Relaxed structures from a DFT study of interstitial H near the interface of amorphous ZrO2 on amorphous Al2O3

They can include metastable forms and reference structures, such as a clean host or a free molecule. Learned potentials proposed many of the starting structures, and made any amorphous part.

A periodic cell (Al52HO158Zr40, charge +1), relaxed in r2SCAN:
251
Lattice="11 0 0 0 11 0 0 0 23.5601" pbc="T T T"
O 0.7 4.493 0.126
Al 3.308 7.112 0.059
Zr 0.017 6.539 0.15
Zr 4.617 2.236 0.42
Zr 1.103 9.446 0.352
O 9.603 3.079 0.502
O 3.733 5.388 0.545
O 7.051 7.216 0.524
O 2.304 0.127 0.567
Zr 8.119 1.778 0.803
O 10.064 8.263 1.029
Zr 8.018 8.879 1.05
Zr 4.458 9.968 1.036
O 1.616 7.544 1.306
O 4.357 7.754 1.417
O 8.564 10.915 1.423
O 7.443 4.954 1.578
O 0.839 1.914 1.653
O 6.29 9.78 1.755
Zr 5.362 5.766 1.866
O 4.33 1.048 1.994
O 5.002 3.65 2.004
Zr 0.002 3.779 2.135
O 10.212 5.833 2.101
O 0.734 9.806 2.376
O 6.959 1.608 2.587
O 3.314 9.842 2.721
Zr 2.068 0.575 2.757
Zr 10.653 8.059 3.017
O 1.626 4.283 3.058
O 8.505 8.913 3.113
Zr 2.962 7.896 3.244
Zr 8.312 5.321 3.367
O 3.94 6.122 3.365
O 6.665 6.67 3.379
Zr 7.413 10.763 3.397
O 9.498 3.557 3.544
Zr 5.173 2.359 3.59
O 1.231 7.016 3.926
O 3.271 1.595 4.112
O 9.048 0.675 4.227
O 6.977 3.913 4.214
O 9.427 6.934 4.382
O 0.968 0.709 4.474
O 6.076 9.567 4.464
Zr 2.677 4.952 4.576
O 4.432 3.899 4.701
Zr 7.474 7.928 4.881
Zr 8.371 2.476 5.008
O 10.95 8.934 4.969
O 6.457 1.467 5.16
O 3.427 8.35 5.174
Zr 10.399 10.788 5.541
O 1.83 3.389 5.661
O 7.575 5.974 5.714
O 8.527 9.579 5.695
Zr 10.93 7.064 5.948
Zr 2.314 1.383 5.964
Zr 5.903 4.71 5.969
Zr 4.776 9.454 6.123
O 10.256 5.116 6.229
O 1.678 5.932 6.166
O 4.13 0.415 6.277
O 10.053 1.945 6.272
O 4.277 5.921 6.434
O 7.775 3.446 6.712
O 6.499 8.31 6.663
O 1.311 10.782 6.78
O 4.889 3.286 7.201
Zr 0.793 4.135 7.241
Zr 5.728 1.431 7.429
Zr 8.555 5.258 7.537
O 7.754 0.827 7.622
Zr 3.061 6.87 7.648
O 1.098 8.067 7.575
Zr 7.791 9.72 7.585
O 9.894 10.526 7.604
O 9.506 7.236 7.651
O 1.585 2.304 7.917
O 5.807 10.367 7.914
O 6.494 5.295 7.965
O 3.782 8.745 7.958
Zr 9.496 1.677 8.233
O 10.043 3.782 8.431
H 0.776 7.585 8.359
O 1.574 5.535 8.544
Zr 0.698 10.062 8.543
O 4.003 1.035 8.876
Zr 5.172 4.246 9.039
O 6.202 2.431 9.224
O 4.148 6.106 9.414
O 10.977 0.804 9.53
O 8.39 9.271 9.482
Zr 4.32 10.081 9.536
O 8.586 5.605 9.587
O 3.254 3.697 9.741
Zr 2.294 1.85 9.809
Zr 9.455 7.448 9.94
O 2.204 10.499 9.857
O 0.097 8.69 9.983
O 8.927 2.229 10.136
O 5.8 8.527 10.163
O 2.325 7.439 10.344
Zr 2.165 5.364 10.501
O 0.869 3.741 10.638
Zr 9.614 4.095 10.645
O 5.845 10.981 10.668
Zr 5.675 1.918 11.133
O 5.627 4.072 11.08
O 10.658 6.094 11.106
Zr 4.501 7.322 11.112
Zr 7.293 9.643 11.201
Zr 10.178 0.904 11.494
O 3.744 1.658 11.462
O 3.704 9.177 11.465
O 8.48 7.889 11.627
Zr 1.59 8.977 11.599
O 1.312 1.469 11.758
O 8.204 0.387 11.934
O 8.26 4.49 12.158
O 3.288 5.913 12.205
O 6.197 6.598 12.216
O 10.207 2.781 12.28
Al 6.538 4.865 12.301
O 10.95 10.132 12.265
Al 0.92 3.208 12.374
Al 2.761 1.244 12.916
Al 10.799 6.308 12.887
O 6.476 2.136 12.974
O 1.159 7.486 13.03
Al 7.574 7.378 13.144
O 0.727 4.819 13.207
O 6.968 9.132 13.171
O 2.117 10.477 13.389
Al 8.105 1.361 13.545
O 2.246 2.917 13.554
O 9.131 6.34 13.698
O 4.255 0.646 13.826
O 9.828 0.769 13.833
Al 2.779 6.586 13.813
O 6.638 4.654 14.058
O 3.581 8.194 14.115
Al 0.327 10.689 14.054
Al 8.424 4.579 14.156
Al 5.619 1.538 14.435
Al 3.586 10.018 14.425
O 8.656 2.842 14.463
O 7.034 0.476 14.737
O 4.4 5.882 14.662
Al 1.545 4.091 14.853
O 6.79 7.342 14.909
Al 6.858 9.705 14.853
O 0.858 1.205 15.072
Al 10.232 2.139 15.092
Al 4.923 7.55 15.188
Al 5.413 4.633 15.314
O 1.969 5.833 15.257
O 5.185 9.5 15.441
O 10.817 9.644 15.38
O 10.838 3.848 15.478
O 5.215 2.844 15.563
O 8.234 9.184 15.832
O 3.043 10.775 15.947
O 8.433 5.222 15.971
Al 8.211 7.316 16.096
Al 2.184 1.324 16.23
O 2.388 3.183 16.177
O 9.988 7.087 16.386
O 9.63 1.224 16.489
Al 9.324 10.423 16.543
Al 10.245 5.195 16.612
Al 0.067 8.462 16.673
O 4.322 7.369 16.852
Al 2.264 6.249 16.999
O 5.851 4.897 17.067
Al 4.343 10.3 17.166
Al 5.492 2.421 17.328
O 1.631 7.919 17.332
O 5.275 0.748 17.387
O 7.239 2.85 17.531
Al 7.641 4.659 17.505
O 0.716 5.501 17.544
Al 8.502 1.656 17.744
O 7.355 7.157 17.676
O 10.356 9.699 17.805
O 8.023 10.974 17.812
O 2.463 1.532 17.939
Al 2.52 3.376 17.968
Al 5.613 7.629 18.004
O 9.569 4.366 18.103
O 3.186 5.173 18.083
O 5.546 9.357 18.195
O 2.981 10.064 18.394
O 4.39 3.155 18.591
Al 4.895 4.978 18.639
Al 2.134 8.651 18.871
Al 6.905 10.218 18.902
O 1.144 3.535 19.136
Al 0.131 5.04 19.218
O 9.112 2.049 19.322
O 7.597 5.105 19.251
Al 2.663 0.493 19.447
O 5.308 6.585 19.366
Al 10.679 10.366 19.417
Al 8 6.938 19.457
O 0.836 0.621 19.743
O 9.73 6.834 19.657
O 7.657 8.82 19.703
Al 8.793 3.826 19.772
O 0.675 8.975 19.833
O 1.111 6.222 20.177
O 3.039 7.903 20.161
O 6.676 0.41 20.27
Al 0.968 2.295 20.384
O 5.323 4.424 20.45
O 2.722 1.987 20.476
Al 3.952 3.2 20.574
Al 0.001 7.542 20.594
O 9.426 10.769 20.566
Al 8.239 1.266 20.711
O 10.234 4.227 20.734
O 3.722 10.62 20.766
Al 2.678 6.296 21.003
O 7.815 3.03 21.059
Al 5.699 6.069 21.176
O 7.257 6.933 21.191
O 2.962 4.514 21.346
Al 5.251 0.273 21.443
Al 7.223 8.673 21.405
Al 3.943 8.868 21.378
O 5.039 2.21 21.596
O 5.641 9.349 21.702
Al 6.35 3.45 21.839
O 4.308 6.941 21.942
O 0.414 2.39 22.091
O 0.059 8.064 22.301
Al 9.497 10.605 22.314
O 8.429 0.986 22.487
Al 10.315 3.836 22.534
O 6.34 5.053 22.602
O 8.375 9.268 22.598
O 1.939 6.345 22.669
O 9.387 5.492 22.935
O 3.087 8.905 23.043
Al 2.469 4.53 23.111
O 0.029 10.942 23.073
O 5.083 0.337 23.228
O 2.733 2.757 23.438
Al 1.245 1.512 23.476
O 6.561 2.689 23.503
Al 7.718 5.689 23.501

A periodic cell (Al52HO158Zr40, charge +1), relaxed in r2SCAN:
251
Lattice="11 0 0 0 11 0 0 0 23.5601" pbc="T T T"
O 0.687 4.503 0.133
Al 3.271 7.128 0.074
Zr 0.005 6.552 0.153
Zr 4.606 2.246 0.412
Zr 1.095 9.457 0.368
O 9.592 3.087 0.511
O 3.713 5.402 0.545
O 7.057 7.237 0.52
O 2.296 0.14 0.572
Zr 8.11 1.781 0.815
O 10.075 8.28 1.043
Zr 4.464 9.976 1.04
Zr 8.017 8.902 1.059
O 1.641 7.545 1.28
O 4.357 7.764 1.414
O 8.576 10.926 1.427
O 7.427 4.969 1.585
O 0.834 1.928 1.661
O 6.293 9.805 1.765
Zr 5.343 5.78 1.862
O 4.325 1.062 1.986
O 4.989 3.659 1.997
Zr 10.989 3.791 2.144
O 10.198 5.853 2.111
O 0.749 9.802 2.388
O 6.953 1.604 2.598
O 3.324 9.855 2.722
Zr 2.073 0.581 2.757
O 1.613 4.31 3.049
Zr 10.635 8.047 3.043
O 8.489 8.926 3.116
Zr 2.958 7.913 3.244
Zr 8.289 5.332 3.38
O 3.929 6.131 3.367
O 6.641 6.686 3.374
Zr 7.414 10.766 3.444
Zr 5.176 2.37 3.576
O 9.486 3.586 3.569
O 1.234 7.048 3.919
O 3.298 1.571 4.118
O 9.064 0.723 4.211
O 6.94 3.909 4.211
O 9.387 6.951 4.394
O 0.978 0.729 4.473
O 6.044 9.556 4.463
Zr 2.652 4.978 4.581
O 4.397 3.896 4.692
Zr 7.453 7.931 4.869
Zr 8.349 2.497 5.019
O 10.906 8.962 4.963
O 6.474 1.438 5.162
O 3.418 8.352 5.18
Zr 10.403 10.825 5.517
O 1.799 3.38 5.626
O 7.519 5.967 5.701
O 8.47 9.652 5.652
Zr 2.345 1.401 5.965
Zr 5.83 4.733 5.962
Zr 10.898 7.143 6.044
O 1.589 5.911 6.148
Zr 4.77 9.431 6.141
O 4.157 0.403 6.302
O 10.054 1.98 6.288
O 10.182 5.18 6.292
O 4.165 5.89 6.445
O 7.713 3.459 6.715
O 6.495 8.299 6.664
O 1.32 10.843 6.786
O 4.875 3.244 7.189
Zr 0.725 4.101 7.187
Zr 5.762 1.4 7.415
Zr 8.486 5.255 7.533
O 1.072 8.073 7.476
O 7.79 0.802 7.632
Zr 2.883 6.888 7.626
Zr 7.816 9.677 7.579
O 9.93 10.467 7.582
O 9.34 7.335 7.66
O 1.597 2.318 7.916
O 5.831 10.346 7.948
O 6.419 5.316 7.963
O 3.764 8.717 7.975
Zr 9.55 1.622 8.25
O 10.005 3.752 8.439
Zr 0.74 9.894 8.444
O 1.593 5.39 8.518
O 3.995 0.969 8.916
Zr 5.135 4.215 9.012
O 6.183 2.411 9.231
O 0.029 0.755 9.524
O 4.1 6.08 9.467
O 8.404 9.327 9.515
Zr 4.327 10.003 9.544
O 8.548 5.589 9.582
H 1.151 7.497 9.697
Zr 2.251 1.736 9.781
O 3.265 3.611 9.76
Zr 9.4 7.455 9.916
O 2.192 10.403 9.86
O 8.953 2.176 10.134
O 2.038 7.369 10.074
O 0.025 8.716 10.065
O 5.865 8.497 10.154
Zr 2.195 5.233 10.457
O 0.863 3.69 10.633
Zr 9.611 4.08 10.617
O 5.781 10.933 10.778
Zr 5.605 1.897 11.113
O 5.603 4.091 11.075
O 10.62 6.071 11.072
Zr 4.701 7.189 11.102
Zr 7.317 9.668 11.224
O 3.657 8.93 11.367
Zr 10.189 0.896 11.469
O 3.689 1.633 11.468
O 8.47 7.888 11.632
Zr 1.546 9.009 11.629
O 1.284 1.437 11.787
O 8.213 0.389 11.949
O 3.223 6.039 12.12
O 8.286 4.453 12.159
O 6.273 6.535 12.237
O 10.195 2.767 12.273
Al 6.575 4.777 12.314
O 10.947 10.126 12.308
Al 0.903 3.187 12.377
Al 10.787 6.291 12.845
Al 2.741 1.244 12.934
O 6.459 2.157 12.942
O 1.13 7.492 12.996
O 0.733 4.819 13.181
Al 7.609 7.371 13.167
O 6.968 9.114 13.184
O 2.129 10.458 13.376
Al 8.108 1.379 13.533
O 2.246 2.929 13.545
O 9.143 6.327 13.69
O 4.244 0.657 13.834
Al 2.763 6.623 13.785
O 9.821 0.771 13.852
O 6.656 4.639 14.072
O 3.562 8.211 14.135
Al 0.317 10.7 14.07
Al 8.443 4.579 14.177
Al 5.612 1.562 14.417
Al 3.59 10.024 14.442
O 8.652 2.842 14.473
O 4.404 5.89 14.602
O 7.023 0.497 14.716
Al 1.543 4.107 14.844
O 6.796 7.324 14.917
Al 6.856 9.73 14.851
O 0.87 1.212 15.058
Al 10.229 2.141 15.095
O 1.975 5.851 15.236
Al 4.923 7.555 15.178
Al 5.41 4.65 15.305
O 5.187 9.505 15.437
O 10.819 9.653 15.395
O 10.832 3.863 15.459
O 5.202 2.86 15.551
O 8.228 9.199 15.829
O 8.438 5.228 15.976
O 3.035 10.782 15.952
Al 8.204 7.335 16.112
Al 2.185 1.337 16.233
O 2.378 3.195 16.172
O 9.979 7.101 16.392
O 9.643 1.233 16.503
Al 10.243 5.206 16.613
Al 9.322 10.433 16.55
Al 0.062 8.47 16.688
O 4.323 7.359 16.837
Al 2.268 6.262 16.989
O 5.848 4.907 17.058
Al 4.334 10.316 17.177
Al 5.488 2.434 17.318
O 1.631 7.929 17.335
O 5.27 0.762 17.373
O 7.237 2.857 17.516
Al 7.638 4.661 17.502
O 0.72 5.508 17.53
Al 8.498 1.666 17.746
O 7.347 7.174 17.682
O 10.347 9.706 17.816
O 8.014 10.984 17.807
O 2.463 1.544 17.939
Al 2.518 3.39 17.966
Al 5.602 7.638 18.003
O 9.574 4.374 18.104
O 3.186 5.181 18.07
O 5.54 9.367 18.192
O 2.972 10.076 18.396
O 4.391 3.166 18.586
Al 4.894 4.986 18.637
Al 2.127 8.661 18.878
Al 6.903 10.225 18.906
O 1.143 3.547 19.133
Al 0.131 5.051 19.212
O 7.594 5.112 19.243
O 9.1 2.063 19.324
O 5.299 6.594 19.363
Al 10.675 10.379 19.426
Al 2.657 0.506 19.453
Al 7.992 6.947 19.46
O 0.83 0.637 19.743
O 9.725 6.842 19.652
O 7.655 8.831 19.708
Al 8.792 3.84 19.777
O 0.669 8.986 19.839
O 1.112 6.239 20.16
O 3.038 7.916 20.161
O 6.671 0.423 20.266
Al 0.964 2.312 20.389
O 5.321 4.435 20.45
O 2.718 2.001 20.475
Al 3.95 3.213 20.578
Al 10.994 7.548 20.594
O 9.421 10.786 20.57
Al 8.231 1.28 20.717
O 10.236 4.24 20.735
O 3.718 10.632 20.764
Al 2.674 6.308 21.003
O 7.815 3.048 21.067
Al 5.686 6.08 21.183
O 7.248 6.939 21.187
O 2.956 4.525 21.343
Al 5.247 0.281 21.442
Al 7.22 8.679 21.413
Al 3.937 8.877 21.385
O 5.037 2.221 21.595
O 5.638 9.358 21.699
Al 6.348 3.461 21.849
O 4.295 6.952 21.943
O 0.404 2.401 22.094
O 0.038 8.066 22.299
Al 9.49 10.619 22.32
O 8.418 0.997 22.491
Al 10.304 3.846 22.542
O 6.329 5.066 22.61
O 8.372 9.279 22.6
O 1.921 6.349 22.657
O 9.376 5.497 22.939
O 3.079 8.92 23.042
Al 2.454 4.541 23.11
O 0.025 10.952 23.075
O 5.078 0.346 23.224
O 2.722 2.768 23.433
Al 1.234 1.523 23.483
O 6.554 2.698 23.509
Al 7.709 5.702 23.511

A periodic cell (Al52HO158Zr40, charge -1), relaxed in r2SCAN:
251
Lattice="11 0 0 0 11 0 0 0 23.5601" pbc="T T T"
Al 3.267 7.132 0.112
O 0.703 4.504 0.158
Zr 0.012 6.555 0.178
Zr 4.627 2.239 0.434
Zr 1.099 9.459 0.429
O 9.603 3.085 0.53
O 7.102 7.26 0.501
O 2.299 0.141 0.602
O 3.713 5.405 0.563
Zr 8.123 1.774 0.835
O 10.113 8.288 1.077
Zr 8.049 8.92 1.082
Zr 4.485 9.971 1.076
O 1.667 7.531 1.292
O 4.376 7.764 1.437
O 8.632 10.917 1.353
O 7.411 4.983 1.616
O 0.856 1.945 1.679
O 6.321 9.823 1.783
Zr 5.31 5.778 1.929
O 4.33 1.063 2.008
O 4.988 3.656 1.998
O 10.224 5.865 2.131
Zr 0.012 3.807 2.192
O 0.782 9.773 2.441
O 6.945 1.585 2.563
O 3.342 9.867 2.742
Zr 2.096 0.603 2.792
Zr 10.629 8.002 3.106
O 8.492 8.91 3.13
O 1.589 4.308 3.162
Zr 2.95 7.933 3.308
Zr 8.258 5.315 3.435
O 3.895 6.146 3.399
O 6.614 6.683 3.407
Zr 7.393 10.761 3.518
Zr 5.182 2.389 3.602
O 9.479 3.592 3.576
O 1.251 7.003 3.992
O 9.108 0.716 4.113
O 3.287 1.633 4.128
O 6.913 3.88 4.212
O 9.373 6.917 4.418
O 0.99 0.76 4.482
O 6.016 9.508 4.462
O 4.375 3.937 4.672
Zr 2.619 5.026 4.713
Zr 7.442 7.925 4.897
Zr 8.359 2.453 4.999
O 10.865 8.927 4.991
O 6.53 1.344 5.07
O 3.394 8.403 5.206
Zr 10.402 10.831 5.501
O 8.4 9.743 5.602
O 7.532 5.924 5.699
O 1.795 3.456 5.764
Zr 2.345 1.456 6.008
Zr 5.801 4.745 5.992
Zr 10.87 7.119 6.15
Zr 4.766 9.474 6.189
O 4.152 0.438 6.273
O 9.975 1.856 6.26
O 10.241 5.153 6.36
O 1.616 5.949 6.364
O 4.215 5.971 6.44
O 7.724 3.393 6.694
O 6.506 8.287 6.674
O 1.296 10.902 6.794
O 4.768 3.239 7.134
Zr 5.732 1.429 7.511
Zr 0.851 4.202 7.469
Zr 8.486 5.176 7.534
O 1.109 8.119 7.456
O 9.294 7.381 7.612
Zr 7.809 9.688 7.576
O 9.92 10.425 7.56
O 7.766 0.805 7.729
Zr 2.949 6.979 7.748
O 5.837 10.349 7.914
O 1.614 2.314 7.978
O 6.423 5.182 7.963
O 3.791 8.818 8.015
Zr 9.546 1.586 8.254
O 9.992 3.666 8.416
Zr 0.745 9.857 8.431
O 2.53 4.968 8.575
H 0.344 5.767 8.81
O 4.018 0.954 8.853
Zr 4.844 4.313 8.961
O 6.091 2.538 9.183
O 4.401 6.295 9.424
O 10.989 0.721 9.539
O 8.391 9.28 9.488
O 8.616 5.582 9.568
Zr 4.365 10.086 9.688
Zr 2.248 1.638 9.815
O 2.168 10.396 9.834
O 2.132 7.429 9.92
Zr 9.467 7.455 9.874
O 0.008 8.761 10.071
O 8.952 2.179 10.158
O 3.538 3.178 10.219
O 5.831 8.614 10.28
Zr 1.828 5.585 10.448
O 0.846 3.714 10.545
O 5.981 0.122 10.595
Zr 9.622 4.046 10.595
Zr 5.323 2.057 10.986
O 5.634 4.225 11.001
O 10.701 6.093 11.142
Zr 4.664 7.194 11.145
Zr 7.335 9.717 11.195
O 3.672 0.948 11.43
O 3.611 8.958 11.423
Zr 10.193 0.911 11.479
Zr 1.521 8.989 11.538
O 8.524 7.892 11.61
O 1.296 1.462 11.772
O 8.264 0.386 11.974
O 3.141 6.046 12.094
O 8.325 4.487 12.172
O 10.248 2.797 12.28
Al 0.971 3.218 12.306
Al 6.605 4.816 12.263
O 6.288 6.572 12.254
O 10.956 10.141 12.301
O 6.351 2.155 12.838
Al 2.715 1.139 12.921
Al 10.79 6.303 12.91
O 1.125 7.504 13.012
Al 7.632 7.408 13.131
O 0.771 4.822 13.179
O 6.994 9.14 13.176
O 2.092 10.427 13.421
Al 8.066 1.397 13.484
O 2.298 2.906 13.493
O 9.151 6.352 13.724
Al 2.737 6.627 13.771
O 4.17 0.682 13.948
O 9.807 0.775 13.864
O 6.654 4.641 14.038
Al 8.435 4.584 14.145
Al 0.303 10.687 14.061
O 3.559 8.199 14.152
Al 5.579 1.598 14.348
O 8.629 2.845 14.442
Al 3.557 10.007 14.467
O 4.399 5.885 14.593
O 6.986 0.532 14.681
Al 1.561 4.08 14.809
Al 6.847 9.762 14.83
O 6.797 7.329 14.912
O 0.869 1.214 15.05
Al 10.218 2.141 15.059
O 1.97 5.838 15.235
Al 4.929 7.548 15.167
Al 5.422 4.653 15.279
O 10.836 3.859 15.44
O 5.186 9.509 15.439
O 10.803 9.658 15.408
O 5.218 2.867 15.542
O 8.214 9.223 15.823
O 8.442 5.214 15.97
O 2.993 10.718 15.998
Al 8.2 7.351 16.093
Al 2.188 1.312 16.219
O 2.383 3.177 16.157
O 9.973 7.106 16.399
O 9.64 1.248 16.494
Al 9.328 10.445 16.539
Al 10.241 5.193 16.601
Al 0.056 8.476 16.7
O 4.327 7.363 16.831
O 5.853 4.919 17.045
Al 2.258 6.255 16.979
Al 4.332 10.299 17.183
Al 5.487 2.422 17.299
O 1.626 7.925 17.346
O 5.25 0.754 17.4
O 7.233 2.856 17.519
Al 7.635 4.659 17.491
O 0.712 5.507 17.528
Al 8.504 1.673 17.743
O 7.355 7.184 17.676
O 10.344 9.72 17.824
O 8.013 10.994 17.804
O 2.456 1.533 17.932
Al 2.52 3.377 17.953
Al 5.608 7.632 17.992
O 9.581 4.363 18.101
O 3.181 5.175 18.053
O 5.548 9.359 18.199
O 2.982 10.063 18.427
O 4.394 3.166 18.568
Al 4.89 4.984 18.621
Al 2.125 8.652 18.894
Al 6.909 10.226 18.906
O 1.147 3.544 19.131
Al 0.134 5.05 19.212
O 7.602 5.117 19.23
O 9.113 2.059 19.321
O 5.291 6.59 19.35
Al 8.004 6.953 19.449
Al 10.676 10.38 19.442
Al 2.664 0.504 19.458
O 9.737 6.827 19.649
O 7.683 8.843 19.706
O 0.839 0.635 19.757
Al 8.797 3.84 19.773
O 0.66 8.977 19.844
O 1.123 6.232 20.164
O 3.033 7.919 20.184
O 6.677 0.421 20.268
Al 0.97 2.315 20.398
O 5.318 4.437 20.442
O 2.727 2.007 20.466
Al 3.957 3.216 20.583
Al 10.996 7.536 20.608
O 9.433 10.794 20.59
Al 8.238 1.28 20.715
O 10.239 4.23 20.744
O 3.719 10.636 20.786
O 7.801 3.045 21.038
Al 2.682 6.309 21.023
Al 5.696 6.08 21.179
O 7.248 6.947 21.157
O 2.961 4.521 21.355
Al 7.239 8.681 21.415
Al 3.942 8.876 21.408
Al 5.256 0.279 21.454
O 5.044 2.219 21.595
O 5.649 9.357 21.687
Al 6.357 3.458 21.855
O 4.306 6.947 21.948
O 0.424 2.406 22.108
O 0.027 8.043 22.308
Al 9.49 10.638 22.353
O 8.426 1.024 22.483
Al 10.315 3.845 22.57
O 6.359 5.07 22.593
O 8.387 9.283 22.598
O 1.929 6.349 22.669
O 9.381 5.487 22.962
Al 2.465 4.54 23.127
O 3.092 8.918 23.065
O 0.044 10.948 23.086
O 5.087 0.337 23.236
O 2.743 2.765 23.442
Al 1.246 1.522 23.507
O 6.565 2.701 23.506
Al 7.712 5.697 23.547
